Relaxed structures from a DFT study of the reaction SiHCl3(g) → SiHCl2* + Cl* (dissociative adsorption; SiHCl2 goes to the Ge atom and Cl to the Si atom) at neighbouring atoms of two dimers in one row (bare Si and bare Ge) on otherwise H-covered Si(001)-2×1

They can include metastable forms and reference structures, such as a clean host or a free molecule. Learned potentials proposed many of the starting structures, and made any amorphous part.

A slab (Cl3GeH47Si112), relaxed in r2SCAN+rVV10 with the first 64 atoms held:
163
Lattice="15.3748 0 0 0 15.3748 0 0 0 27.5" pbc="T T F"
H 1.922 0.789 6
H 5.766 0.789 6
H 9.609 0.789 6
H 13.453 0.789 6
H 1.922 3.055 6
H 5.766 3.055 6
H 9.609 3.055 6
H 13.453 3.055 6
H 1.922 4.633 6
H 5.766 4.633 6
H 9.609 4.633 6
H 13.453 4.633 6
H 1.922 6.899 6
H 5.766 6.899 6
H 9.609 6.899 6
H 13.453 6.899 6
H 1.922 8.476 6
H 5.766 8.476 6
H 9.609 8.476 6
H 13.453 8.476 6
H 1.922 10.742 6
H 5.766 10.742 6
H 9.609 10.742 6
H 13.453 10.742 6
H 1.922 12.32 6
H 5.766 12.32 6
H 9.609 12.32 6
H 13.453 12.32 6
H 1.922 14.586 6
H 5.766 14.586 6
H 9.609 14.586 6
H 13.453 14.586 6
Si 1.922 1.922 6.968
Si 5.766 1.922 6.968
Si 9.609 1.922 6.968
Si 13.453 1.922 6.968
Si 1.922 5.766 6.968
Si 5.766 5.766 6.968
Si 9.609 5.766 6.968
Si 13.453 5.766 6.968
Si 1.922 9.609 6.968
Si 5.766 9.609 6.968
Si 9.609 9.609 6.968
Si 13.453 9.609 6.968
Si 1.922 13.453 6.968
Si 5.766 13.453 6.968
Si 9.609 13.453 6.968
Si 13.453 13.453 6.968
Si 0 1.922 8.327
Si 3.844 1.922 8.327
Si 7.687 1.922 8.327
Si 11.531 1.922 8.327
Si 0 5.766 8.327
Si 3.844 5.766 8.327
Si 7.687 5.766 8.327
Si 11.531 5.766 8.327
Si 0 9.609 8.327
Si 3.844 9.609 8.327
Si 7.687 9.609 8.327
Si 11.531 9.609 8.327
Si 0 13.453 8.327
Si 3.844 13.453 8.327
Si 7.687 13.453 8.327
Si 11.531 13.453 8.327
Si 3.883 -0.001 9.688
Si 7.657 0 9.687
Si 11.565 0 9.684
Si 15.344 0 9.683
Si 3.87 3.842 9.678
Si 7.65 3.844 9.681
Si 11.565 3.845 9.682
Si 15.342 3.843 9.681
Si 3.877 7.688 9.683
Si 7.658 7.688 9.686
Si 11.57 7.687 9.681
Si 15.346 7.688 9.682
Si 3.874 11.533 9.682
Si 7.649 11.529 9.689
Si 11.554 11.527 9.693
Si 15.34 11.532 9.683
Si 1.92 3.841 10.957
Si 9.605 3.83 10.952
Si 1.924 7.69 10.96
Si 9.617 7.699 10.957
Si 1.92 11.535 10.957
Si 9.596 11.534 10.977
Si 1.925 15.373 10.957
Si 9.612 15.36 10.959
Si 5.756 3.834 11.116
Si 13.455 3.837 11.12
Si 5.767 7.698 11.125
Si 13.458 7.693 11.121
Si 5.756 11.546 11.126
Si 13.452 11.539 11.123
Si 5.771 15.366 11.135
Si 13.455 15.371 11.122
Si 1.924 1.92 12.274
Si 9.612 1.912 12.27
Si 1.921 5.764 12.27
Si 9.628 5.768 12.258
Si 1.925 9.614 12.274
Si 9.621 9.6 12.31
Si 1.925 13.454 12.276
Si 9.595 13.45 12.297
Si 5.767 1.921 12.527
Si 13.456 1.918 12.523
Si 5.736 5.762 12.503
Si 13.467 5.763 12.51
Si 5.757 9.622 12.522
Si 13.46 9.617 12.519
Si 13.444 13.457 12.531
Si 5.797 13.453 12.553
Si 7.762 5.716 13.733
Si 0.11 1.919 13.766
Si 3.736 1.919 13.768
Si 7.801 1.914 13.764
Si 11.426 1.909 13.762
Si 0.109 5.762 13.763
Si 3.725 5.764 13.773
Si 11.444 5.757 13.752
Si 0.109 9.618 13.761
Si 3.733 9.617 13.775
Si 11.452 9.669 13.784
Si 7.758 9.787 13.794
Si 7.818 13.388 13.817
Si 11.416 13.438 13.774
Si 0.106 13.455 13.762
Si 3.745 13.453 13.763
Si 8.504 7.753 14.562
Si 10.867 7.707 14.936
Si 0.715 3.841 14.986
Si 3.124 3.839 14.989
Si 8.433 3.831 14.984
Si 10.836 3.84 14.977
Si 0.704 7.691 14.973
Si 3.107 7.69 14.98
Si 0.715 11.537 14.987
Si 3.123 11.54 14.991
Si 10.78 11.55 15.027
Si 0.719 15.372 14.986
Si 3.128 15.371 14.986
Si 8.395 15.358 14.978
Si 10.806 15.367 14.984
Ge 8.295 11.559 15.389
H 0.183 0.001 16.379
H 3.662 0.001 16.381
H 7.876 0.022 16.379
H 11.345 0.01 16.376
H 0.178 3.846 16.379
H 3.658 3.844 16.384
H 7.895 3.854 16.375
H 11.363 3.855 16.374
H 0.174 7.687 16.369
H 3.603 7.677 16.385
H 11.175 7.669 16.396
H 0.176 11.531 16.379
H 3.652 11.542 16.387
H 11.478 11.543 16.35
H 7.943 7.899 16.481
Cl 6.011 6.083 17.534
Cl 5.775 9.401 17.623
Si 7.031 7.826 17.684
Cl 8.184 7.853 19.342

A slab (Cl3GeH47Si112), relaxed in r2SCAN+rVV10 with the first 64 atoms held:
163
Lattice="15.3748 0 0 0 15.3748 0 0 0 27.5" pbc="T T F"
H 1.922 0.789 6
H 5.766 0.789 6
H 9.609 0.789 6
H 13.453 0.789 6
H 1.922 3.055 6
H 5.766 3.055 6
H 9.609 3.055 6
H 13.453 3.055 6
H 1.922 4.633 6
H 5.766 4.633 6
H 9.609 4.633 6
H 13.453 4.633 6
H 1.922 6.899 6
H 5.766 6.899 6
H 9.609 6.899 6
H 13.453 6.899 6
H 1.922 8.476 6
H 5.766 8.476 6
H 9.609 8.476 6
H 13.453 8.476 6
H 1.922 10.742 6
H 5.766 10.742 6
H 9.609 10.742 6
H 13.453 10.742 6
H 1.922 12.32 6
H 5.766 12.32 6
H 9.609 12.32 6
H 13.453 12.32 6
H 1.922 14.586 6
H 5.766 14.586 6
H 9.609 14.586 6
H 13.453 14.586 6
Si 1.922 1.922 6.968
Si 5.766 1.922 6.968
Si 9.609 1.922 6.968
Si 13.453 1.922 6.968
Si 1.922 5.766 6.968
Si 5.766 5.766 6.968
Si 9.609 5.766 6.968
Si 13.453 5.766 6.968
Si 1.922 9.609 6.968
Si 5.766 9.609 6.968
Si 9.609 9.609 6.968
Si 13.453 9.609 6.968
Si 1.922 13.453 6.968
Si 5.766 13.453 6.968
Si 9.609 13.453 6.968
Si 13.453 13.453 6.968
Si 0 1.922 8.327
Si 3.844 1.922 8.327
Si 7.687 1.922 8.327
Si 11.531 1.922 8.327
Si 0 5.766 8.327
Si 3.844 5.766 8.327
Si 7.687 5.766 8.327
Si 11.531 5.766 8.327
Si 0 9.609 8.327
Si 3.844 9.609 8.327
Si 7.687 9.609 8.327
Si 11.531 9.609 8.327
Si 0 13.453 8.327
Si 3.844 13.453 8.327
Si 7.687 13.453 8.327
Si 11.531 13.453 8.327
Si 3.881 -0.001 9.688
Si 7.656 0 9.687
Si 11.562 -0.001 9.686
Si 15.341 0 9.685
Si 3.87 3.842 9.679
Si 7.65 3.844 9.681
Si 11.564 3.846 9.685
Si 15.342 3.843 9.682
Si 3.876 7.687 9.681
Si 7.659 7.688 9.684
Si 11.572 7.686 9.68
Si 15.345 7.688 9.683
Si 3.872 11.534 9.68
Si 7.652 11.53 9.687
Si 11.56 11.529 9.691
Si 15.341 11.532 9.684
Si 1.919 3.841 10.959
Si 9.603 3.833 10.956
Si 1.924 7.69 10.959
Si 9.62 7.696 10.954
Si 1.921 11.534 10.957
Si 9.602 11.539 10.969
Si 1.923 15.373 10.957
Si 9.609 15.36 10.964
Si 5.757 3.832 11.116
Si 13.455 3.838 11.124
Si 5.766 7.693 11.118
Si 13.458 7.692 11.125
Si 5.755 11.549 11.119
Si 13.455 11.538 11.127
Si 5.77 15.366 11.134
Si 13.452 15.37 11.127
Si 1.922 1.92 12.274
Si 9.609 1.914 12.275
Si 1.92 5.765 12.271
Si 9.625 5.772 12.266
Si 1.926 9.612 12.274
Si 9.636 9.604 12.291
Si 9.592 13.447 12.301
Si 1.923 13.453 12.277
Si 5.766 1.92 12.528
Si 13.453 1.918 12.528
Si 5.737 5.761 12.501
Si 13.468 5.764 12.517
Si 5.752 9.621 12.503
Si 13.466 9.616 12.525
Si 13.441 13.453 12.537
Si 5.792 13.452 12.551
Si 7.756 5.716 13.744
Si 7.763 9.773 13.745
Si 0.109 1.919 13.768
Si 3.734 1.919 13.768
Si 7.797 1.914 13.768
Si 11.422 1.912 13.768
Si 0.115 5.766 13.771
Si 3.727 5.763 13.769
Si 11.442 5.755 13.759
Si 0.117 9.614 13.768
Si 3.738 9.617 13.768
Si 11.453 9.665 13.784
Si 7.81 13.388 13.82
Si 11.41 13.434 13.782
Si 0.106 13.452 13.766
Si 3.743 13.453 13.763
Si 8.499 7.757 14.563
Si 10.861 7.707 14.936
Si 0.718 3.841 14.988
Si 3.126 3.839 14.988
Si 8.422 3.831 14.995
Si 10.828 3.841 14.987
Si 0.724 7.691 14.986
Si 3.134 7.692 14.984
Si 0.722 11.535 14.99
Si 3.131 11.538 14.991
Si 10.772 11.54 15.032
Si 0.719 15.372 14.987
Si 3.127 15.37 14.987
Si 8.391 15.358 14.983
Si 10.802 15.366 14.988
Ge 8.282 11.523 15.349
H 0.184 0 16.381
H 3.662 0.001 16.381
H 7.872 0.022 16.383
H 11.34 0.009 16.381
H 0.182 3.844 16.382
H 3.664 3.847 16.381
H 7.871 3.86 16.38
H 11.356 3.855 16.383
H 0.193 7.688 16.381
H 3.671 7.685 16.378
H 11.171 7.672 16.396
H 7.983 8.552 16.421
H 0.184 11.529 16.382
H 3.669 11.531 16.384
H 11.453 11.533 16.364
Si 7.917 8.525 17.923
Cl 8.025 6.56 18.432
Cl 6.15 9.299 18.529
Cl 9.489 9.521 18.714

A slab (Cl3GeH47Si112), relaxed in r2SCAN+rVV10 with the first 64 atoms held:
163
Lattice="15.3748 0 0 0 15.3748 0 0 0 27.5" pbc="T T F"
H 1.922 0.789 6
H 5.766 0.789 6
H 9.609 0.789 6
H 13.453 0.789 6
H 1.922 3.055 6
H 5.766 3.055 6
H 9.609 3.055 6
H 13.453 3.055 6
H 1.922 4.633 6
H 5.766 4.633 6
H 9.609 4.633 6
H 13.453 4.633 6
H 1.922 6.899 6
H 5.766 6.899 6
H 9.609 6.899 6
H 13.453 6.899 6
H 1.922 8.476 6
H 5.766 8.476 6
H 9.609 8.476 6
H 13.453 8.476 6
H 1.922 10.742 6
H 5.766 10.742 6
H 9.609 10.742 6
H 13.453 10.742 6
H 1.922 12.32 6
H 5.766 12.32 6
H 9.609 12.32 6
H 13.453 12.32 6
H 1.922 14.586 6
H 5.766 14.586 6
H 9.609 14.586 6
H 13.453 14.586 6
Si 1.922 1.922 6.968
Si 5.766 1.922 6.968
Si 9.609 1.922 6.968
Si 13.453 1.922 6.968
Si 1.922 5.766 6.968
Si 5.766 5.766 6.968
Si 9.609 5.766 6.968
Si 13.453 5.766 6.968
Si 1.922 9.609 6.968
Si 5.766 9.609 6.968
Si 9.609 9.609 6.968
Si 13.453 9.609 6.968
Si 1.922 13.453 6.968
Si 5.766 13.453 6.968
Si 9.609 13.453 6.968
Si 13.453 13.453 6.968
Si 0 1.922 8.327
Si 3.844 1.922 8.327
Si 7.687 1.922 8.327
Si 11.531 1.922 8.327
Si 0 5.766 8.327
Si 3.844 5.766 8.327
Si 7.687 5.766 8.327
Si 11.531 5.766 8.327
Si 0 9.609 8.327
Si 3.844 9.609 8.327
Si 7.687 9.609 8.327
Si 11.531 9.609 8.327
Si 0 13.453 8.327
Si 3.844 13.453 8.327
Si 7.687 13.453 8.327
Si 11.531 13.453 8.327
Si 3.876 0.001 9.682
Si 7.656 0 9.685
Si 11.567 0.001 9.68
Si 15.344 0.001 9.682
Si 3.875 3.843 9.683
Si 7.655 3.844 9.684
Si 11.567 3.843 9.681
Si 15.342 3.843 9.683
Si 3.874 7.687 9.682
Si 7.656 7.689 9.687
Si 11.56 7.688 9.686
Si 15.342 7.687 9.682
Si 3.876 11.531 9.684
Si 7.656 11.53 9.687
Si 11.56 11.53 9.688
Si 15.341 11.531 9.684
Si 1.923 0 10.958
Si 9.613 0.002 10.955
Si 1.922 3.843 10.958
Si 9.612 3.842 10.953
Si 1.921 7.686 10.957
Si 9.607 7.693 10.97
Si 1.921 11.531 10.959
Si 9.607 11.53 10.97
Si 5.763 0.002 11.123
Si 13.456 0.004 11.12
Si 5.763 3.841 11.122
Si 13.454 3.843 11.125
Si 5.762 7.685 11.123
Si 13.453 7.683 11.122
Si 5.765 11.532 11.126
Si 13.453 11.531 11.126
Si 1.922 1.921 12.275
Si 9.611 1.923 12.27
Si 1.92 5.765 12.274
Si 9.613 5.764 12.272
Si 1.919 9.608 12.273
Si 9.619 9.613 12.305
Si 1.922 13.454 12.275
Si 9.615 13.455 12.275
Si 5.764 1.922 12.527
Si 13.453 1.922 12.527
Si 5.758 5.762 12.521
Si 13.454 5.763 12.526
Si 5.75 9.607 12.524
Si 13.458 9.604 12.521
Si 5.758 13.456 12.524
Si 13.455 13.46 12.519
Si 0.109 1.921 13.767
Si 3.734 1.921 13.769
Si 7.798 1.924 13.763
Si 11.421 1.922 13.766
Si 7.787 5.746 13.754
Si 0.109 5.765 13.768
Si 3.732 5.764 13.768
Si 11.424 5.763 13.767
Si 0.107 9.605 13.765
Si 3.726 9.608 13.773
Si 7.766 9.586 13.772
Si 11.446 9.606 13.782
Si 0.106 13.457 13.763
Si 3.732 13.454 13.773
Si 7.788 13.483 13.751
Si 11.432 13.461 13.765
Si 8.418 7.669 14.92
Si 0.716 0 14.988
Si 3.125 0.001 14.992
Si 8.404 0.01 14.986
Si 10.812 0.003 14.988
Si 0.717 3.843 14.988
Si 3.125 3.843 14.988
Si 8.404 3.839 14.986
Si 10.812 3.843 14.987
Si 0.716 7.686 14.989
Si 3.125 7.684 14.991
Si 10.816 7.684 14.988
Si 0.701 11.532 14.979
Si 3.105 11.532 14.983
Ge 8.422 11.538 14.985
Si 10.872 11.537 14.989
H 5.893 10.022 16.281
H 3.661 0.001 16.386
H 7.863 0.006 16.378
H 11.348 0.004 16.381
H 0.181 3.843 16.381
H 3.661 3.845 16.382
H 7.864 3.841 16.378
H 11.347 3.843 16.381
H 0.179 7.687 16.382
H 3.664 7.684 16.384
H 11.331 7.671 16.388
H 0.169 11.531 16.374
H 3.608 11.531 16.388
H 11.399 11.548 16.385
H 0.178 15.373 16.381
Si 6.18 10.424 17.664
Cl 6.185 12.452 17.832
Cl 7.991 9.69 18.229
Cl 4.747 9.663 18.886

A slab (Cl3GeH47Si112), relaxed in r2SCAN+rVV10 with the first 64 atoms held:
163
Lattice="15.3748 0 0 0 15.3748 0 0 0 27.5" pbc="T T F"
H 1.922 0.789 6
H 5.766 0.789 6
H 9.609 0.789 6
H 13.453 0.789 6
H 1.922 3.055 6
H 5.766 3.055 6
H 9.609 3.055 6
H 13.453 3.055 6
H 1.922 4.633 6
H 5.766 4.633 6
H 9.609 4.633 6
H 13.453 4.633 6
H 1.922 6.899 6
H 5.766 6.899 6
H 9.609 6.899 6
H 13.453 6.899 6
H 1.922 8.476 6
H 5.766 8.476 6
H 9.609 8.476 6
H 13.453 8.476 6
H 1.922 10.742 6
H 5.766 10.742 6
H 9.609 10.742 6
H 13.453 10.742 6
H 1.922 12.32 6
H 5.766 12.32 6
H 9.609 12.32 6
H 13.453 12.32 6
H 1.922 14.586 6
H 5.766 14.586 6
H 9.609 14.586 6
H 13.453 14.586 6
Si 1.922 1.922 6.968
Si 5.766 1.922 6.968
Si 9.609 1.922 6.968
Si 13.453 1.922 6.968
Si 1.922 5.766 6.968
Si 5.766 5.766 6.968
Si 9.609 5.766 6.968
Si 13.453 5.766 6.968
Si 1.922 9.609 6.968
Si 5.766 9.609 6.968
Si 9.609 9.609 6.968
Si 13.453 9.609 6.968
Si 1.922 13.453 6.968
Si 5.766 13.453 6.968
Si 9.609 13.453 6.968
Si 13.453 13.453 6.968
Si 0 1.922 8.327
Si 3.844 1.922 8.327
Si 7.687 1.922 8.327
Si 11.531 1.922 8.327
Si 0 5.766 8.327
Si 3.844 5.766 8.327
Si 7.687 5.766 8.327
Si 11.531 5.766 8.327
Si 0 9.609 8.327
Si 3.844 9.609 8.327
Si 7.687 9.609 8.327
Si 11.531 9.609 8.327
Si 0 13.453 8.327
Si 3.844 13.453 8.327
Si 7.687 13.453 8.327
Si 11.531 13.453 8.327
Si 3.875 0.001 9.683
Si 7.656 0 9.685
Si 11.566 0 9.682
Si 15.343 0.001 9.683
Si 3.875 3.843 9.682
Si 7.654 3.844 9.684
Si 11.567 3.843 9.679
Si 15.343 3.843 9.682
Si 3.874 7.687 9.683
Si 7.657 7.689 9.687
Si 11.56 7.689 9.687
Si 15.342 7.687 9.683
Si 3.876 11.531 9.684
Si 7.655 11.53 9.687
Si 11.56 11.531 9.687
Si 15.341 11.532 9.683
Si 1.922 0 10.959
Si 9.613 0 10.957
Si 1.922 3.843 10.958
Si 9.613 3.841 10.95
Si 1.921 7.687 10.959
Si 9.607 7.694 10.972
Si 1.921 11.532 10.957
Si 9.606 11.531 10.969
Si 5.764 0.003 11.122
Si 13.455 0.001 11.123
Si 5.763 3.842 11.123
Si 13.455 3.84 11.121
Si 5.763 7.685 11.123
Si 13.453 7.686 11.124
Si 5.764 11.532 11.127
Si 13.452 11.534 11.124
Si 1.922 1.922 12.275
Si 9.611 1.923 12.27
Si 1.922 5.764 12.275
Si 9.614 5.762 12.269
Si 1.919 9.61 12.273
Si 9.618 9.615 12.305
Si 1.921 13.453 12.274
Si 9.613 13.452 12.279
Si 5.765 1.923 12.527
Si 13.453 1.922 12.526
Si 5.756 5.764 12.523
Si 13.454 5.76 12.52
Si 5.75 9.605 12.524
Si 13.457 9.611 12.522
Si 5.759 13.457 12.523
Si 13.454 13.457 12.526
Si 0.109 1.922 13.767
Si 3.734 1.923 13.769
Si 7.798 1.927 13.762
Si 11.421 1.922 13.766
Si 7.787 5.742 13.751
Si 0.105 5.761 13.763
Si 3.732 5.764 13.774
Si 11.428 5.759 13.761
Si 0.106 9.613 13.764
Si 3.726 9.609 13.773
Si 7.766 9.597 13.773
Si 11.445 9.614 13.782
Si 0.109 13.454 13.767
Si 3.733 13.454 13.768
Si 7.786 13.478 13.756
Si 11.428 13.456 13.771
Si 8.442 7.67 14.886
Si 0.717 0 14.988
Si 3.125 0.001 14.988
Si 8.402 0.011 14.983
Si 10.811 0.002 14.987
Si 0.716 3.843 14.988
Si 3.125 3.843 14.992
Si 8.405 3.84 14.989
Si 10.814 3.843 14.987
Si 0.699 7.686 14.979
Si 3.103 7.686 14.983
Si 10.832 7.683 14.979
Si 0.716 11.532 14.988
Si 3.126 11.533 14.991
Ge 8.394 11.538 15.023
Si 10.853 11.535 14.999
H 5.921 9.146 16.256
H 0.181 0 16.381
H 3.661 0 16.382
H 7.863 0.009 16.375
H 11.345 0.007 16.381
H 0.178 3.844 16.381
H 3.66 3.844 16.386
H 7.865 3.841 16.38
H 11.35 3.844 16.38
H 0.168 7.686 16.374
H 3.602 7.688 16.388
H 11.333 7.669 16.384
H 0.179 11.53 16.381
H 3.664 11.532 16.384
H 11.394 11.544 16.39
Si 6.207 8.688 17.622
Cl 6.2 6.655 17.708
Cl 8.024 9.387 18.213
Cl 4.782 9.411 18.877
